Relaxed structures from a DFT study of these cases:
- an O vacancy with 2 N in place of 2 O beside it near the interface of amorphous Al2O3 on amorphous InGaZnO4
- an O vacancy near the interface of amorphous Al2O3 on amorphous InGaZnO4

They can include metastable forms and reference structures, such as a clean host or a free molecule. Learned potentials proposed many of the starting structures, and made any amorphous part.

A periodic cell (Al52Ga20In20N2O155Zn20, charge +4), relaxed in r2SCAN:
269
Lattice="11 0 0 0 11 0 0 0 25.6374" pbc="T T T"
Ga 8.315 3.706 0.306
O 7.551 9.485 0.254
O 0.302 9.89 0.259
In 2.56 3.893 0.513
Zn 3.566 0.547 0.747
O 5.7 7.163 0.688
Zn 6.955 0.261 0.762
Ga 5.792 5.276 1.036
In 9.403 9.098 1.034
O 8.955 5.289 1.134
In 3.581 7.496 1.105
O 5.921 3.223 1.195
In 10.951 6.129 1.197
O 1.408 7.693 1.172
O 3.901 5.286 1.429
O 9.121 2.674 1.649
O 3.139 2.209 1.743
Zn 0.039 2.868 1.665
O 3.353 9.824 1.692
O 0.422 0.942 1.751
Zn 1.462 9.605 1.877
O 0.935 4.471 2.204
O 8.774 10.631 2.448
O 5.888 0.4 2.47
O 9.587 7.574 2.526
Ga 5.881 2.243 2.694
O 6.348 5.461 2.895
Zn 8.448 5.834 2.973
Ga 10.363 0.277 3.08
O 4.191 7.584 3.125
Zn 4.377 4.807 3.317
Ga 2.934 2.062 3.552
Zn 8.954 2.877 3.556
O 0.382 9.707 3.552
In 4.269 9.84 3.576
O 0.883 6.701 3.757
O 7.208 2.28 3.987
O 4.66 2.904 3.973
Ga 10.608 7.998 4.015
O 9.669 4.573 4.146
Ga 1.021 4.847 4.077
In 7.326 10.875 4.107
In 5.988 7.16 4.242
O 3.01 0.416 4.335
Zn 2.687 7.132 4.265
O 1.597 2.997 4.36
O 6.062 9.228 4.361
O 10.108 1.411 4.507
O 3.018 5.229 4.594
O 7.954 6.751 4.9
Zn 1.616 10.228 5.042
O 2.932 8.819 5.137
O 8.717 9.977 5.43
Ga 5.908 2.538 5.593
Zn 0.272 2.723 5.714
O 6.358 0.754 5.817
O 10.515 8.022 5.849
In 8.614 4.906 5.925
O 0.795 4.875 6.05
O 5.059 6.731 6.109
In 2.794 4.138 6.429
In 9.731 0.453 6.456
In 8.501 8.165 6.54
O 4.205 2.474 6.6
N 6.903 3.851 6.634
O 0.753 10.716 6.702
Zn 0.215 6.502 6.915
In 3.88 8.222 6.918
Zn 2.882 0.955 7.007
O 9.788 2.607 6.992
O 1.586 2.501 7.221
Zn 5.714 5.316 7.268
O 4.094 10.332 7.311
N 9.313 6.213 7.484
O 1.714 7.68 7.611
In 6.28 10.8 7.623
O 6.941 8.783 7.759
Ga 0.795 9.304 7.897
O 8.349 0.453 8.043
O 4.02 4.611 8.135
In 7.916 2.609 8.205
Ga 4.373 2.711 8.559
O 10.096 9.125 8.646
O 6.012 1.833 8.659
In 0.128 3.099 8.724
O 4.213 8.236 9.037
O 3.318 1.14 9.075
Zn 8.292 5.643 9.111
O 6.211 5.944 9.156
Ga 3.841 10.182 9.231
O 1.942 9.758 9.348
O 9.119 3.933 9.366
O 10.883 1.204 9.54
Zn 2.233 7.603 9.568
In 6.319 8.155 9.668
O 5.67 10.342 9.78
In 9.317 10.95 9.895
Zn 1.606 0.583 10.002
O 1.538 3.915 10.013
Ga 4.688 5.258 10.117
Ga 9.987 7.986 10.154
O 8.285 7.202 10.283
O 4.473 3.403 10.37
O 0.47 6.968 10.358
Zn 6.103 1.221 10.533
O 8.04 1.498 10.526
O 3.218 6.375 10.674
Ga 2.812 3.034 11.15
O 9.758 9.45 11.303
O 2.129 1.421 11.635
In 1.141 5.375 11.574
In 9.054 2.731 11.796
O 5.441 5.889 11.846
O 3.402 9.332 11.769
Ga 4.235 7.484 11.904
Zn 7.498 6.332 12.004
O 5.913 8.444 11.95
O 5.212 1.19 12.204
O 10.745 3.787 12.235
O 8.114 4.575 12.376
Zn 5.002 10.299 12.394
O 2.787 4.279 12.498
O 10.133 1.094 12.788
Ga 0.965 1.222 13.026
Ga 9.804 8.966 13.085
O 8.313 7.76 13.22
Zn 4.355 4.93 13.349
Ga 2.303 9.103 13.274
O 3.293 7.319 13.449
O 0.555 8.28 13.372
Ga 5.912 2.032 13.638
O 0.567 5.623 13.6
O 7.784 2.2 13.692
Ga 6.708 8.452 13.787
O 5.871 3.856 13.908
O 1.56 10.735 13.885
Al 0.028 4.024 14.074
Al 7.737 4.087 14.055
O 6.248 10.201 14.052
O 1.034 2.564 14.242
Al 0.649 7 14.617
O 9.491 9.939 14.587
In 9.284 1.054 14.786
O 9.404 3.828 14.83
O 7.455 5.6 15.021
O 3.138 9.222 15.047
O 5.741 7.62 15.221
O 5.329 1.476 15.336
O 4.142 5.692 15.296
Al 3.67 7.508 15.287
O 10.219 7.241 15.592
Al 1.979 10.425 15.637
O 1.992 6.78 15.688
Al 6.174 10.944 15.661
O 3.077 3.408 15.812
Al 5.827 5.723 15.833
Al 1.417 2.527 16.034
O 0.663 4.275 16.013
Al 2.458 5.059 16.048
Al 8.656 6.496 16.028
Al 9.845 8.977 16.052
O 7.817 0.33 16.21
O 2.252 1.004 16.276
O 10.545 1.897 16.361
Al 4.603 2.768 16.395
O 8.2 8.248 16.351
O 0.487 9.662 16.356
Al 9.815 3.578 16.651
O 5.766 4.105 16.73
O 5.542 9.763 16.798
Al 6.532 8.236 16.939
O 8.095 2.817 17.232
O 8.944 5.16 17.189
O 3.966 7.667 17.273
O 6.653 6.397 17.373
Al 7.288 4.332 17.61
O 2.741 10.166 17.664
Al 7.913 1.16 17.774
O 2.503 5.222 17.826
Al 4.202 9.312 17.849
O 4.312 1.937 17.91
O 1.538 2.576 18.043
Al 2.651 1.059 18.124
Al 0.996 9.59 18.07
Al 2.751 6.88 18.32
O 10.336 3.513 18.483
O 1.382 7.946 18.561
O 10.197 9.097 18.556
O 6.506 0.547 18.654
O 9.355 0.82 18.742
Al 10.917 1.796 18.703
Al 1.189 4.29 18.651
O 6.77 8.508 18.722
O 0.894 0.205 18.845
O 0.14 5.731 18.961
Al 7.212 6.789 19.149
Al 9.451 5.026 19.227
O 7.48 4.744 19.326
O 8.965 6.828 19.348
Al 10.705 7.447 19.255
Al 5.132 1.531 19.464
O 4.567 9.351 19.637
Al 9.497 10.308 19.66
Al 6.403 9.983 19.793
O 3.35 0.907 19.878
O 3.484 6.731 19.928
O 1.919 4.22 20.344
O 5.967 6.395 20.364
O 0.469 1.914 20.48
O 5.988 2.813 20.471
O 8.013 10.186 20.526
Al 1.011 0.188 20.734
Al 4.859 7.774 20.743
Al 6.169 4.625 20.796
O 5.578 0.362 20.883
O 2.119 9.758 20.871
Al 3.801 10.517 20.948
O 9.765 4.683 20.959
Al 2.982 5.466 21.041
O 0.13 7.465 21.002
O 10.482 10.34 21.087
Al 1.343 2.99 21.504
O 6.209 8.787 21.475
O 4.392 4.588 21.677
Al 6.593 1.658 21.836
Al 0.048 5.739 21.835
Al 1.71 8.195 21.797
O 3.627 8.173 22.036
O 1.812 6.286 22.103
Al 7.608 9.619 22.153
O 8.268 2.324 22.266
O 7.201 4.849 22.305
Al 8.862 4.148 22.408
O 2.72 2.449 22.541
O 1.032 0.452 22.555
O 0.476 3.991 22.647
O 3.9 10.918 22.779
Al 10.631 10.23 22.886
O 7.004 0.101 23.037
Al 4.163 3.377 22.962
O 9.081 9.071 23.004
O 9.789 5.937 23.098
O 5.622 2.39 23.165
Al 2.502 0.837 23.339
O 0.789 8.837 23.289
Al 6.612 5.755 23.711
O 5.038 6.407 23.681
Al 4.163 7.886 23.668
Al 9.289 7.458 23.782
Al 5.369 10.814 23.786
Al 8.705 1.673 23.878
O 10.025 0.512 24.206
O 9.342 3.517 24.215
O 7.592 7.164 24.224
Al 0.124 3.924 24.345
O 5.361 9.104 24.281
O 4.083 3.475 24.739
O 2.841 8.008 24.801
O 2.188 0.524 25.008
Al 1.055 8.369 25.035
Al 5.729 2.607 25.054
O 6.739 4.601 25.092
O 7.535 1.942 25.212
O 1.015 5.144 25.237
Al 6.562 8.213 25.23
O 5.219 0.79 25.287
O 10.281 7.642 25.251
O 0.632 2.57 25.366
Al 0.471 0.724 25.516

A periodic cell (Al52Ga20In20N2O155Zn20, charge +4), relaxed in r2SCAN:
269
Lattice="11 0 0 0 11 0 0 0 25.6374" pbc="T T T"
O 0.265 9.901 0.249
Ga 8.287 3.715 0.268
O 7.558 9.444 0.293
In 2.566 3.925 0.485
Zn 6.886 0.208 0.696
Zn 3.503 0.569 0.669
O 5.727 7.155 0.766
Ga 5.651 5.219 1.098
O 8.953 5.287 1.092
In 10.939 6.124 1.083
In 3.532 7.474 1.097
O 1.371 7.71 1.137
In 9.42 9.073 1.073
O 5.81 3.166 1.195
O 3.808 5.37 1.296
O 9.122 2.705 1.608
O 3.333 9.84 1.576
O 3.061 2.203 1.688
Zn 0.045 2.872 1.667
O 0.375 0.942 1.757
Zn 1.466 9.634 1.843
O 0.894 4.515 2.198
O 5.851 0.256 2.446
O 9.762 7.484 2.509
O 8.819 10.544 2.544
Ga 5.805 2.116 2.638
O 6.384 5.422 2.878
Zn 8.522 5.782 2.95
Ga 10.401 0.254 3.146
O 4.236 7.74 3.086
Ga 2.874 2.043 3.493
Zn 8.871 2.825 3.496
In 4.25 9.916 3.451
O 0.468 9.708 3.556
O 1.286 6.791 3.829
O 7.188 2.096 3.862
Ga 1.413 4.928 3.942
In 6.097 7.317 3.92
Ga 10.855 7.932 3.94
O 4.637 2.672 3.987
O 2.913 0.373 4.214
Zn 5.14 4.661 4.238
In 7.365 10.905 4.162
O 9.389 4.485 4.255
O 1.65 3.052 4.38
O 10.132 1.454 4.527
O 3.262 5.139 4.613
Zn 3.091 7.085 4.603
O 5.956 9.341 4.598
O 7.938 6.896 4.747
Zn 1.669 10.141 5.109
O 3.095 8.87 5.253
O 8.766 10.074 5.51
Ga 5.729 2.401 5.638
Zn 10.998 3.04 5.586
O 10.551 8.034 5.734
O 5.031 6.801 5.812
N 6.275 4.212 5.92
O 0.788 4.917 5.882
In 8.241 5.01 5.901
O 6.593 0.849 5.96
In 2.682 3.981 6.358
In 8.537 8.188 6.42
In 9.819 0.537 6.521
O 4.096 2.351 6.641
In 4.787 8.712 6.559
Zn 0.11 6.474 6.758
O 0.815 10.668 6.776
O 9.61 2.674 7.032
Zn 2.685 0.932 7.114
O 1.375 2.469 7.126
Zn 5.405 5.46 7.226
O 4.264 10.596 7.279
N 9.182 6.229 7.352
O 6.835 8.818 7.566
O 1.417 7.537 7.712
In 6.449 10.964 7.781
O 3.838 4.566 8.028
Ga 0.808 9.254 8.016
O 8.498 0.4 8.206
Ga 4.356 2.751 8.549
O 6.132 2.067 8.641
In 8.152 2.514 8.582
O 4.348 8.319 8.729
In 0.257 3.015 8.806
O 10.131 9.155 8.823
O 5.93 5.986 9.035
Zn 2.682 7.305 9.046
O 3.332 1.21 9.105
Ga 3.908 10.188 9.114
Zn 9.278 5.693 9.235
O 2.065 9.771 9.309
In 6.343 8.062 9.546
O 10.996 1.119 9.583
O 9.403 3.811 9.627
O 5.704 10.42 9.768
O 1.649 3.922 10.021
Zn 1.718 0.486 10.13
In 9.421 10.948 10.101
O 8.207 7.186 10.216
Ga 4.729 5.275 10.265
O 10.874 6.479 10.325
Ga 9.924 8.016 10.293
O 4.511 3.429 10.36
Zn 6.07 1.307 10.556
O 8.046 1.507 10.596
O 3.238 6.461 10.619
Ga 2.864 3.039 11.194
O 9.781 9.425 11.465
In 1.108 5.333 11.598
O 2.161 1.441 11.7
In 9.1 2.789 11.845
O 3.405 9.374 11.801
O 5.452 5.933 11.901
Ga 4.223 7.555 11.895
O 5.913 8.477 11.921
Zn 7.53 6.335 11.96
O 5.192 1.236 12.221
O 10.866 3.684 12.303
O 8.137 4.594 12.404
Zn 5.013 10.332 12.392
O 2.818 4.327 12.488
O 10.104 1.047 12.772
Ga 0.934 1.238 13.04
Ga 9.803 8.939 13.249
O 8.305 7.75 13.255
Ga 2.301 9.103 13.287
Zn 4.346 4.984 13.394
O 3.304 7.32 13.449
O 0.566 8.257 13.398
O 0.554 5.621 13.635
Ga 5.912 2.063 13.657
O 7.784 2.213 13.713
Ga 6.681 8.444 13.763
O 5.869 3.883 13.931
O 1.541 10.733 13.875
O 6.251 10.203 14.041
Al 0.05 4.012 14.124
Al 7.739 4.101 14.07
O 0.986 2.511 14.314
Al 0.65 6.994 14.658
O 9.514 9.936 14.73
In 9.285 1.052 14.811
O 9.408 3.813 14.857
O 7.464 5.599 15.049
O 3.157 9.235 15.046
O 5.735 7.616 15.218
O 5.309 1.474 15.334
O 4.138 5.699 15.32
Al 3.677 7.517 15.295
Al 1.988 10.438 15.609
Al 6.162 10.943 15.649
O 2.004 6.786 15.711
O 10.236 7.252 15.655
O 3.072 3.411 15.816
Al 5.827 5.715 15.837
O 0.666 4.277 16.037
Al 8.666 6.502 16.038
Al 1.421 2.524 16.072
Al 2.463 5.061 16.065
O 7.787 0.36 16.211
Al 9.866 8.977 16.235
O 2.263 0.999 16.286
O 10.534 1.886 16.446
Al 4.596 2.767 16.395
O 8.192 8.227 16.387
O 0.555 9.64 16.352
Al 9.794 3.576 16.676
O 5.756 4.099 16.733
O 5.548 9.758 16.79
Al 6.522 8.222 16.938
O 8.932 5.166 17.211
O 8.078 2.831 17.262
O 3.962 7.676 17.284
O 6.618 6.385 17.391
Al 7.265 4.348 17.623
O 2.777 10.183 17.701
Al 7.88 1.169 17.778
O 2.498 5.223 17.84
O 4.309 1.946 17.913
Al 4.225 9.313 17.86
O 1.541 2.575 18.044
Al 2.66 1.062 18.127
Al 1.056 9.594 18.05
Al 2.744 6.884 18.323
O 10.149 9.086 18.414
O 10.331 3.519 18.492
Al 10.891 1.78 18.638
Al 1.169 4.288 18.645
O 1.371 7.954 18.574
O 6.482 0.543 18.661
O 9.326 0.804 18.726
O 6.74 8.504 18.726
O 0.873 0.19 18.818
O 0.123 5.738 18.944
Al 9.434 5.036 19.217
Al 7.191 6.789 19.158
Al 10.691 7.446 19.228
O 7.462 4.76 19.34
O 8.949 6.846 19.346
Al 5.118 1.537 19.466
Al 9.475 10.281 19.606
O 4.559 9.353 19.651
Al 6.387 9.983 19.797
O 3.34 0.916 19.882
O 3.468 6.734 19.934
O 1.889 4.22 20.339
O 0.438 1.898 20.437
O 5.952 6.402 20.383
O 5.969 2.823 20.463
O 8.006 10.165 20.509
Al 0.983 0.177 20.696
Al 6.147 4.633 20.808
Al 4.842 7.776 20.751
O 5.569 0.367 20.89
O 9.735 4.696 20.949
O 2.11 9.757 20.855
Al 3.783 10.518 20.941
Al 2.957 5.462 21.037
O 0.114 7.47 20.978
O 10.476 10.279 21.027
Al 1.302 2.971 21.473
O 6.188 8.797 21.485
O 4.368 4.588 21.677
Al 6.577 1.667 21.819
Al 0.024 5.737 21.824
Al 1.696 8.195 21.785
O 3.611 8.165 22.041
O 1.782 6.284 22.094
Al 7.595 9.617 22.142
O 8.247 2.321 22.243
O 7.171 4.842 22.325
Al 8.838 4.146 22.399
O 0.983 0.452 22.509
O 2.687 2.431 22.501
O 0.431 3.965 22.621
Al 10.602 10.218 22.847
O 3.871 10.907 22.77
Al 4.133 3.349 22.932
O 7.007 0.103 23.039
O 9.06 9.059 22.981
O 5.602 2.377 23.145
O 9.77 5.937 23.086
Al 2.455 0.824 23.299
O 0.77 8.848 23.265
Al 6.579 5.73 23.748
O 5.02 6.415 23.727
Al 4.151 7.896 23.675
Al 9.257 7.452 23.769
Al 5.353 10.803 23.761
Al 8.649 1.64 23.854
O 9.986 0.498 24.17
O 9.299 3.513 24.193
O 7.575 7.136 24.239
Al 0.088 3.887 24.319
O 5.37 9.1 24.289
O 4.045 3.435 24.701
O 2.818 8.04 24.782
O 2.117 0.52 24.959
Al 5.698 2.61 25.04
Al 1.04 8.399 25.014
O 6.675 4.56 25.122
O 7.502 1.925 25.209
O 0.995 5.112 25.183
O 10.262 7.656 25.22
O 5.192 0.778 25.26
Al 6.549 8.181 25.257
O 0.567 2.553 25.363
Al 0.411 0.724 25.503

A periodic cell (Al52Ga20In20N2O155Zn20, charge +4), relaxed in r2SCAN:
269
Lattice="11 0 0 0 11 0 0 0 25.6374" pbc="T T T"
O 0.277 9.914 0.241
Ga 8.289 3.756 0.263
O 7.562 9.475 0.269
In 2.577 3.957 0.501
Zn 6.909 0.243 0.71
Zn 3.533 0.58 0.697
O 5.718 7.158 0.698
Ga 5.659 5.258 1.138
O 8.948 5.323 1.113
In 3.563 7.516 1.076
O 1.39 7.725 1.145
In 9.417 9.1 1.061
O 5.839 3.234 1.212
In 10.955 6.147 1.166
O 3.812 5.405 1.317
O 9.132 2.754 1.609
Zn 0.055 2.886 1.64
O 3.34 9.841 1.6
O 0.395 0.964 1.74
O 3.085 2.233 1.695
Zn 1.465 9.644 1.848
O 0.921 4.491 2.213
O 5.833 0.338 2.402
O 9.69 7.544 2.531
O 8.8 10.627 2.473
Ga 5.822 2.172 2.65
O 6.367 5.513 2.938
Zn 8.453 5.858 2.959
Ga 10.382 0.297 3.105
O 4.28 7.723 3.079
Ga 2.888 2.075 3.497
Zn 8.89 2.873 3.503
O 0.404 9.728 3.525
In 4.267 9.922 3.483
O 1.086 6.731 3.771
O 7.214 2.12 3.872
O 4.644 2.72 4.001
Ga 1.333 4.885 4.002
Ga 10.748 7.98 3.999
In 7.367 10.927 4.116
O 2.927 0.402 4.201
O 9.41 4.556 4.192
Zn 5.089 4.705 4.246
In 6.047 7.366 4.195
Zn 2.912 7.112 4.295
O 1.653 3.034 4.426
O 10.127 1.468 4.515
O 6.011 9.404 4.462
O 3.222 5.194 4.644
O 7.961 6.913 4.846
Zn 1.61 10.238 5.033
O 2.934 8.852 5.104
O 8.747 10.037 5.467
Ga 5.709 2.41 5.655
Zn 0.078 2.954 5.67
O 10.607 8.082 5.818
O 6.527 0.827 5.939
N 6.301 4.213 5.901
O 0.789 4.902 5.935
In 8.29 4.989 5.883
O 5.031 6.898 6.036
In 2.708 4.042 6.431
In 9.752 0.516 6.479
In 8.59 8.199 6.537
O 4.064 2.336 6.659
O 0.808 10.736 6.743
Zn 0.139 6.472 6.826
In 3.841 8.319 6.91
O 9.592 2.642 7.025
Zn 2.66 0.92 7.148
O 1.393 2.53 7.227
Zn 5.498 5.461 7.246
O 4.087 10.378 7.349
N 9.204 6.169 7.405
O 1.715 7.641 7.599
In 6.304 10.747 7.642
O 6.98 8.745 7.766
Ga 0.792 9.255 7.884
O 8.409 0.313 8.134
O 3.948 4.56 8.093
In 8.09 2.393 8.544
O 6.081 1.958 8.614
Ga 4.358 2.702 8.568
O 10.119 9.037 8.669
In 0.128 3.112 8.815
O 4.241 8.236 9.037
O 3.305 1.158 9.133
Zn 8.356 5.587 9.075
O 6.184 5.881 9.094
O 1.943 9.744 9.338
Ga 3.843 10.168 9.265
Zn 2.257 7.521 9.527
O 10.863 1.176 9.557
O 9.189 3.863 9.561
In 6.347 8.107 9.653
O 5.681 10.385 9.758
O 1.595 3.902 10.043
In 9.363 10.852 9.984
Zn 1.587 0.537 10.052
Ga 4.755 5.238 10.199
Ga 10.009 7.902 10.181
O 8.294 7.136 10.296
O 4.505 3.39 10.374
O 0.501 6.896 10.36
Zn 6.068 1.228 10.528
O 8.04 1.429 10.577
O 3.269 6.359 10.678
Ga 2.848 3.002 11.179
O 9.803 9.363 11.345
In 1.185 5.35 11.62
O 2.122 1.406 11.656
In 9.087 2.728 11.813
O 3.416 9.341 11.76
O 5.494 5.897 11.872
Ga 4.259 7.498 11.896
O 5.933 8.46 11.927
Zn 7.556 6.309 12.025
O 5.197 1.201 12.21
O 10.796 3.759 12.263
O 8.136 4.547 12.401
Zn 5.008 10.304 12.412
O 2.828 4.254 12.517
O 10.125 1.05 12.778
Ga 0.953 1.211 13.043
Ga 9.826 8.943 13.148
O 8.327 7.747 13.249
Ga 2.318 9.09 13.272
Zn 4.375 4.939 13.37
O 3.318 7.316 13.44
O 0.577 8.261 13.396
Ga 5.922 2.03 13.642
O 0.579 5.615 13.633
O 7.792 2.182 13.703
Ga 6.717 8.445 13.782
O 5.885 3.849 13.923
O 1.572 10.721 13.879
O 6.258 10.196 14.046
Al 0.043 4.011 14.1
Al 7.748 4.067 14.074
O 1.008 2.53 14.274
O 9.511 9.925 14.643
Al 0.658 6.993 14.65
In 9.301 1.042 14.801
O 9.414 3.8 14.848
O 7.471 5.589 15.03
O 3.169 9.222 15.038
O 5.751 7.613 15.214
O 5.328 1.467 15.332
O 4.154 5.689 15.3
Al 3.69 7.506 15.285
O 10.236 7.237 15.634
Al 2.003 10.421 15.624
O 2.015 6.781 15.7
Al 6.179 10.939 15.655
O 3.082 3.405 15.805
Al 5.839 5.714 15.832
Al 1.424 2.522 16.048
O 0.671 4.27 16.024
Al 8.664 6.495 16.037
Al 2.471 5.054 16.052
Al 9.862 8.974 16.134
O 7.815 0.334 16.211
O 2.265 0.999 16.273
O 0.529 9.647 16.344
O 10.548 1.882 16.42
Al 4.606 2.764 16.388
O 8.2 8.238 16.361
Al 9.812 3.57 16.667
O 5.769 4.099 16.73
O 5.552 9.757 16.79
Al 6.534 8.227 16.938
O 8.091 2.818 17.247
O 8.942 5.155 17.199
O 3.979 7.667 17.274
O 6.648 6.39 17.376
Al 7.282 4.333 17.62
O 2.763 10.168 17.666
Al 7.903 1.159 17.775
O 2.509 5.22 17.828
Al 4.219 9.31 17.849
O 4.316 1.94 17.903
O 1.548 2.576 18.037
Al 2.66 1.059 18.118
Al 1.027 9.591 18.052
Al 2.755 6.88 18.313
O 10.34 3.515 18.487
O 10.18 9.091 18.476
Al 1.185 4.287 18.642
O 1.384 7.949 18.558
O 6.497 0.545 18.652
O 9.345 0.808 18.733
Al 10.908 1.784 18.653
O 6.761 8.506 18.721
O 0.893 0.198 18.822
O 0.137 5.734 18.945
Al 9.449 5.031 19.218
Al 7.208 6.789 19.151
Al 10.704 7.447 19.23
O 7.475 4.754 19.333
O 8.963 6.837 19.337
Al 5.127 1.537 19.459
O 4.567 9.356 19.637
Al 9.488 10.289 19.628
Al 6.397 9.986 19.791
O 3.35 0.911 19.87
O 3.481 6.736 19.924
O 1.906 4.225 20.337
O 0.457 1.909 20.447
O 5.963 6.404 20.369
O 5.974 2.827 20.46
O 8.011 10.176 20.514
Al 0.998 0.188 20.708
Al 4.853 7.78 20.74
Al 6.156 4.638 20.802
O 5.578 0.371 20.882
O 2.115 9.763 20.855
Al 3.794 10.521 20.939
O 9.751 4.697 20.952
Al 2.968 5.471 21.033
O 0.123 7.473 20.979
O 10.482 10.309 21.049
Al 1.319 2.986 21.483
O 6.197 8.8 21.477
O 4.38 4.602 21.677
Al 6.584 1.675 21.822
Al 0.037 5.746 21.826
Al 1.699 8.205 21.786
O 3.619 8.182 22.027
O 1.798 6.297 22.09
Al 7.598 9.628 22.146
O 8.253 2.338 22.249
O 7.18 4.86 22.318
Al 8.843 4.162 22.4
O 1.005 0.458 22.524
O 2.704 2.444 22.506
O 0.461 3.992 22.631
O 3.885 10.919 22.767
Al 4.143 3.368 22.94
Al 10.609 10.235 22.86
O 7.009 0.118 23.034
O 9.066 9.075 22.989
O 5.612 2.398 23.147
O 9.782 5.952 23.086
Al 2.477 0.838 23.311
O 0.768 8.849 23.268
Al 6.588 5.75 23.742
O 5.026 6.437 23.69
Al 4.157 7.924 23.663
Al 9.275 7.467 23.775
Al 5.361 10.834 23.768
Al 8.665 1.671 23.863
O 9.996 0.52 24.174
O 9.311 3.54 24.194
O 7.585 7.157 24.226
Al 0.1 3.924 24.328
O 5.374 9.123 24.28
O 4.058 3.472 24.707
O 2.824 8.055 24.771
O 2.148 0.536 24.973
Al 5.711 2.649 25.047
Al 1.042 8.4 25.019
O 6.686 4.587 25.114
O 7.514 1.958 25.215
O 0.984 5.143 25.222
O 10.268 7.661 25.239
Al 6.564 8.211 25.236
O 5.201 0.815 25.259
O 0.584 2.57 25.344
Al 0.436 0.739 25.494
